Relaxed point defects in Cu2CdSnTe4 (I-42m)

Each is one defect in a periodic cell, named by the atoms that it adds and removes. Nearby atoms may have rearranged, and its site needn't be the most stable one. Unless it was free, the lattice is the bulk crystal's, which may come from another functional.

One Cu vacancy (Cd6Cu11Sn6Te24, charge -1), relaxed in r2SCAN+rVV10:
47
Lattice="3.1077 -9.323 -6.1518 3.1077 9.323 -6.1518 9.323 -3.1077 6.1518" pbc="T T T"
Cu 6.221 -3.115 -9.242
Cu 9.321 0.036 -9.165
Te 7.647 1.56 -7.977
Te 4.783 4.629 -7.979
Te 7.777 -4.694 -7.918
Te 4.659 -1.571 -7.885
Te 10.889 -1.552 -7.913
Cd 9.306 -3.097 -6.15
Sn 6.238 0.001 -6.181
Cd 9.246 3.063 -6.223
Cd 3.15 3.169 -6.219
Sn 6.134 6.234 -6.178
Sn 6.198 -6.169 -6.133
Cd 3.148 -3.15 -6.079
Cd 15.457 -3.029 -6.082
Sn 12.416 -0.033 -6.122
Te 7.737 4.698 -4.452
Te 7.756 -7.743 -4.409
Te 10.898 -4.668 -4.402
Te 7.745 -1.535 -4.39
Te 4.677 1.541 -4.438
Te 10.872 1.575 -4.437
Te 4.666 7.796 -4.396
Te 4.635 -4.783 -4.336
Te 13.995 -1.405 -4.319
Cu 9.345 -6.237 -3.068
Cu 6.189 -3.146 -3.12
Cu 12.491 -3.095 -3.12
Cu 3.127 -0.012 -3.085
Cu 9.361 -0.012 -3.087
Cu 6.25 3.087 -3.097
Cu 12.457 3.062 -3.006
Te 7.775 -4.655 -1.761
Te 7.795 1.549 -1.756
Te 10.872 -7.803 -1.708
Te 4.655 -1.585 -1.74
Te 10.885 -1.594 -1.748
Te 1.584 1.551 -1.724
Te 10.877 4.659 -1.734
Sn 9.316 -3.115 -0.002
Cd 6.197 0.005 -0.001
Sn 9.315 3.115 -0.004
Te 7.792 -1.556 1.745
Te 10.867 1.56 1.728
Te 10.849 -4.651 1.763
Cu 6.216 -3.125 3.052
Cu 9.351 -0.01 3.105

One Cd vacancy (Cd5Cu12Sn6Te24, charge -2), relaxed in r2SCAN+rVV10:
47
Lattice="3.1077 -9.323 -6.1518 3.1077 9.323 -6.1518 9.323 -3.1077 6.1518" pbc="T T T"
Cu 6.284 -3.051 -9.313
Cu 9.279 -0.09 -9.272
Cu 6.17 3.042 -9.308
Te 7.743 -4.667 -7.922
Te 4.675 -1.548 -7.918
Te 10.907 -1.541 -7.917
Te 7.761 1.524 -7.918
Te 4.703 4.656 -7.914
Sn 6.152 -6.263 -6.231
Cd 9.323 -3.105 -6.175
Sn 6.183 0.027 -6.161
Sn 12.454 -0.053 -6.08
Cd 9.291 3.11 -6.146
Sn 6.13 6.262 -6.085
Te 14.096 -1.662 -4.573
Te 4.537 7.904 -4.58
Te 7.711 -7.739 -4.4
Te 4.682 -4.685 -4.425
Te 10.906 -4.683 -4.43
Te 7.747 -1.523 -4.42
Te 4.647 1.546 -4.38
Te 10.913 1.594 -4.388
Te 7.775 4.712 -4.392
Cu 9.35 -6.245 -3.085
Cu 6.229 -3.118 -3.064
Cu 12.505 -3.066 -3.148
Cu 9.351 0.003 -3.092
Cu 6.243 3.112 -3.069
Cu 3.043 0.041 -3.025
Cu 12.403 3.161 -2.966
Cu 9.408 6.146 -3.005
Te 10.896 -1.59 -1.774
Te 10.871 -7.834 -1.738
Te 7.8 -4.661 -1.748
Te 4.622 -1.589 -1.735
Te 7.789 1.554 -1.731
Te 1.438 1.419 -1.582
Te 11.023 4.79 -1.561
Sn 9.389 3.167 -0.068
Cd 12.41 -6.212 -0.007
Sn 9.316 -3.082 0.003
Cd 6.179 0.004 0.015
Cd 12.417 0.031 -0.006
Te 10.847 -4.644 1.751
Te 7.785 -1.554 1.764
Te 10.848 1.583 1.755
Cu 9.427 -0.069 3.135

One interstitial Cu atom (Cd6Cu13Sn6Te24, charge +1), relaxed in r2SCAN+rVV10:
49
Lattice="3.1077 -9.323 -6.1518 3.1077 9.323 -6.1518 9.323 -3.1077 6.1518" pbc="T T T"
Cu 6.227 -3.122 -9.246
Te 7.735 -4.737 -7.932
Te 4.684 -1.563 -7.914
Te 7.797 1.509 -7.909
Te 4.691 4.664 -7.927
Te 10.852 -1.609 -7.703
Sn 6.144 -6.242 -6.195
Sn 6.206 0.002 -6.174
Cd 15.51 -3.095 -6.138
Cd 9.306 3.11 -6.146
Cd 9.149 -3.249 -6.044
Te 7.781 -7.714 -4.412
Te 4.673 -4.683 -4.42
Te 10.914 -4.669 -4.384
Te 7.733 -1.506 -4.386
Te 13.978 -1.532 -4.372
Te 4.682 1.553 -4.438
Te 10.898 1.573 -4.391
Te 7.748 4.711 -4.418
Te 4.682 7.76 -4.407
Cu 6.286 -9.377 -3.057
Cu 3.148 -6.238 -3.071
Cu 9.365 -6.211 -3.055
Cu 6.228 -3.128 -3.094
Cu 3.124 -0.013 -3.125
Cu 9.362 -0.016 -3.093
Cu 6.241 3.1 -3.106
Cu 12.456 -3.106 -3.045
Te 7.759 -4.68 -1.778
Te 4.651 -1.584 -1.786
Te 1.553 1.511 -1.781
Te 7.836 1.598 -1.807
Te 10.87 4.664 -1.756
Te 10.871 -7.79 -1.743
Te 10.861 -1.583 -1.747
Cd 6.251 0.07 -0.147
Cd 12.425 -6.194 0.003
Sn 3.084 -3.096 -0.026
Sn 9.288 -3.137 -0.048
Cd 12.425 0.012 -0.027
Sn 9.321 3.135 -0.005
Sn 9.349 -9.284 0.054
Te 10.841 -4.63 1.729
Te 7.823 -1.508 1.746
Te 10.865 1.583 1.722
Cu 5.271 -0.971 2.137
Cu 9.349 -6.204 3.093
Cu 6.203 -3.084 3.089
Cu 9.376 0.038 3.125

Te in place of one Cu atom (Cd6Cu11Sn6Te25, charge +3), relaxed in r2SCAN+rVV10:
48
Lattice="3.1077 -9.323 -6.1518 3.1077 9.323 -6.1518 9.323 -3.1077 6.1518" pbc="T T T"
Cu 6.241 -3.137 -9.231
Te 6.199 3.078 -9.157
Te 7.769 -4.695 -7.926
Te 4.701 -1.581 -7.917
Te 10.918 -1.622 -7.905
Te 4.345 4.945 -7.769
Te 8.093 1.198 -7.73
Sn 6.258 -6.252 -6.201
Cd 9.29 -3.127 -6.174
Sn 6.151 -0.055 -6.093
Te 4.912 -4.379 -4.532
Te 13.718 -1.786 -4.542
Te 7.798 -7.73 -4.416
Te 10.854 -4.687 -4.428
Te 7.781 -1.548 -4.403
Te 10.868 1.528 -4.369
Te 4.698 1.58 -4.399
Te 7.717 4.667 -4.409
Te 4.656 7.751 -4.403
Cu 6.395 -9.464 -3.227
Cu 9.364 -6.245 -3.056
Cu 3.134 0.023 -3.109
Cu 9.321 -0.032 -3.06
Cu 12.336 -3.227 -2.956
Cu 6.247 3.097 -3.046
Cu 6.35 -3.023 -2.914
Te 10.9 -7.827 -1.768
Te 4.65 -1.526 -1.755
Te 1.581 1.569 -1.786
Te 7.798 1.555 -1.77
Te 7.837 -4.686 -1.72
Te 10.842 -1.584 -1.728
Te 10.805 4.692 -1.727
Sn 9.228 -9.248 -0.072
Cd 12.305 -6.132 -0.053
Cd 0.085 -0.036 -0.074
Sn 9.281 -3.075 0.02
Sn 3.153 -3.04 0.023
Cd 6.237 0.017 -0.015
Sn 9.297 3.093 0.001
Cd 6.256 -6.143 0.06
Cd 12.319 -0.063 0.091
Te 10.851 -4.584 1.749
Te 7.767 -1.543 1.75
Te 10.838 1.604 1.778
Cu 9.188 -6.061 2.964
Cu 6.213 -3.129 2.994
Cu 9.353 -0.024 3.06

Cu in place of one Cd atom (Cd5Cu13Sn6Te24, charge -1), relaxed in r2SCAN+rVV10:
48
Lattice="3.1077 -9.323 -6.1518 3.1077 9.323 -6.1518 9.323 -3.1077 6.1518" pbc="T T T"
Cu 6.255 -3.066 -9.281
Cu 9.274 -0.055 -9.255
Cu 6.191 3.055 -9.289
Te 7.731 -4.691 -7.918
Te 4.669 -1.556 -7.905
Te 10.883 -1.555 -7.927
Te 7.745 1.526 -7.899
Te 4.693 4.651 -7.913
Sn 6.149 -6.248 -6.187
Cd 9.304 -3.114 -6.169
Cu 15.516 -3.092 -6.155
Sn 6.173 0.013 -6.145
Sn 12.44 -0.043 -6.127
Cd 9.295 3.11 -6.14
Sn 6.151 6.26 -6.127
Te 14.083 -1.651 -4.547
Te 4.539 7.887 -4.545
Te 7.716 -7.744 -4.402
Te 4.675 -4.673 -4.411
Te 10.894 -4.672 -4.415
Te 7.749 -1.525 -4.411
Te 4.646 1.547 -4.371
Te 10.916 1.566 -4.395
Te 7.748 4.71 -4.397
Cu 9.338 -6.241 -3.086
Cu 6.237 -3.117 -3.061
Cu 12.497 -3.089 -3.126
Cu 9.351 -0.005 -3.089
Cu 6.243 3.102 -3.063
Cu 3.051 0.023 -3.024
Cu 12.432 3.141 -3.011
Cu 9.381 6.17 -3.042
Te 10.9 -1.584 -1.77
Te 10.868 -7.824 -1.75
Te 7.795 -4.666 -1.745
Te 4.641 -1.577 -1.743
Te 7.814 1.57 -1.737
Te 1.437 1.438 -1.614
Te 11.003 4.76 -1.62
Cd 12.405 -6.218 -0.005
Sn 9.323 -3.091 -0.009
Cd 6.195 0.022 0.004
Cd 12.419 0.022 0.003
Sn 9.372 3.157 -0.019
Te 10.856 -4.637 1.744
Te 7.782 -1.562 1.74
Te 10.855 1.572 1.769
Cu 9.381 -0.065 3.114

Sn in place of one Cu atom (Cd6Cu11Sn7Te24, charge +1), relaxed in r2SCAN+rVV10:
48
Lattice="3.1077 -9.323 -6.1518 3.1077 9.323 -6.1518 9.323 -3.1077 6.1518" pbc="T T T"
Cu 6.238 -3.139 -9.229
Te 10.874 -1.631 -7.97
Te 4.701 -1.525 -7.967
Te 7.795 -4.697 -7.945
Te 4.512 4.804 -7.754
Te 8.141 1.185 -7.521
Sn 12.269 0.049 -6.256
Sn 6.223 -6.195 -6.222
Cd 9.28 -3.091 -6.157
Sn 6.18 -0.102 -6.06
Cd 9.392 3.18 -5.98
Te 4.908 -4.304 -4.65
Te 13.68 -1.702 -4.626
Te 7.695 -7.733 -4.417
Te 10.814 -4.706 -4.422
Te 4.698 1.553 -4.397
Te 7.722 4.717 -4.383
Te 4.584 7.802 -4.429
Te 7.817 -1.537 -4.319
Te 10.962 1.554 -4.315
Cu 6.286 -9.442 -3.195
Sn 3.282 -6.308 -3.082
Cu 9.294 -6.257 -3.093
Cu 3.146 0.002 -3.087
Cu 9.363 0.026 -3.051
Cu 6.26 3.08 -3.076
Cu 12.332 -3.194 -3.028
Cu 6.342 -3.05 -2.906
Te 10.837 -7.834 -1.799
Te 1.572 1.552 -1.781
Te 10.825 4.622 -1.786
Te 7.799 -4.718 -1.697
Te 4.649 -1.561 -1.734
Te 10.856 -1.58 -1.728
Te 7.786 1.553 -1.744
Cd 12.303 -6.119 -0.144
Sn 9.283 -3.088 0.004
Cd 6.187 0.037 0.008
Sn 9.292 3.118 0.002
Sn 3.102 -3.03 0.05
Cd 12.34 -0.049 0.09
Te 10.882 -4.592 1.727
Te 7.763 -1.543 1.735
Te 10.824 1.599 1.777
Cu 9.359 -6.123 3.042
Cu 6.252 -3.118 3.043
Cu 9.344 -0.032 3.067
Cd 9.288 -3.117 6.05
